Relaxed point defects in Tl2Ba21F48 (Cmmm)

Each is one defect in a periodic cell, named by the atoms that it adds and removes. Nearby atoms may have rearranged, and its site needn't be the most stable one. Unless it was free, the lattice is the bulk crystal's, which may come from another functional.

One interstitial Ag atom (AgBa21F48Tl2, net moment 1 μB), relaxed in r2SCAN with the lattice free:
72
Lattice="8.7082 6.1162 0 -17.4163 0 0 0 0 12.9949" pbc="T T T"
Ag -17.154 0.002 0.001
Tl -13.085 0.002 0.001
Ba -8.714 0.002 0.001
Tl -4.391 0.002 0.001
F -6.274 1.346 0.001
F -2.631 1.371 0.001
F -15.022 1.456 0.001
F -10.882 1.522 0.001
F -2.174 4.597 0.001
F -6.314 4.664 0.001
F 6.077 4.748 0.001
F 2.434 4.773 0.001
F -4.413 1.369 1.974
F 0.015 1.527 2.042
F -8.693 4.592 2.042
F 4.296 4.75 1.974
F -13.018 1.52 2.1
F -8.681 1.568 2.112
Ba -2.177 2.987 2.087
Ba 2.199 3.013 2.107
Ba -10.885 3.132 2.087
Ba -6.509 3.106 2.107
F -4.309 4.599 2.1
F 0.027 4.551 2.112
Ba -17.409 0.002 4.234
Ba -13.02 0.002 4.286
Ba -8.698 0.002 4.296
Ba -4.372 0.002 4.297
F -15.218 1.528 4.294
F -2.198 1.524 4.291
F -10.86 1.564 4.288
F -6.515 1.557 4.297
F -6.51 4.591 4.294
F -2.152 4.556 4.288
F 2.193 4.562 4.297
F 6.511 4.596 4.291
F -13.037 1.524 6.498
F -8.694 1.521 6.498
F -4.357 1.525 6.498
F 0.005 1.507 6.498
Ba -2.161 3.046 6.498
Ba 2.181 3.036 6.498
Ba -10.869 3.073 6.498
Ba -6.527 3.083 6.498
F -8.703 4.612 6.498
F -4.329 4.595 6.498
F 0.014 4.598 6.498
F 4.351 4.594 6.498
Ba -13.02 0.002 8.71
Ba -8.698 0.002 8.7
Ba -4.372 0.002 8.699
F -15.218 1.528 8.702
F -2.198 1.524 8.705
F -10.86 1.564 8.708
F -6.515 1.557 8.699
F -6.51 4.591 8.702
F -2.152 4.556 8.708
F 2.193 4.562 8.699
F 6.511 4.596 8.705
Ba -17.409 0.002 8.763
F -13.018 1.52 10.896
F -8.681 1.568 10.884
Ba -2.177 2.987 10.909
Ba 2.199 3.013 10.889
Ba -10.885 3.132 10.909
Ba -6.509 3.106 10.889
F -4.309 4.599 10.896
F 0.027 4.551 10.884
F -4.413 1.369 11.022
F 0.015 1.527 10.954
F -8.693 4.592 10.954
F 4.296 4.75 11.022
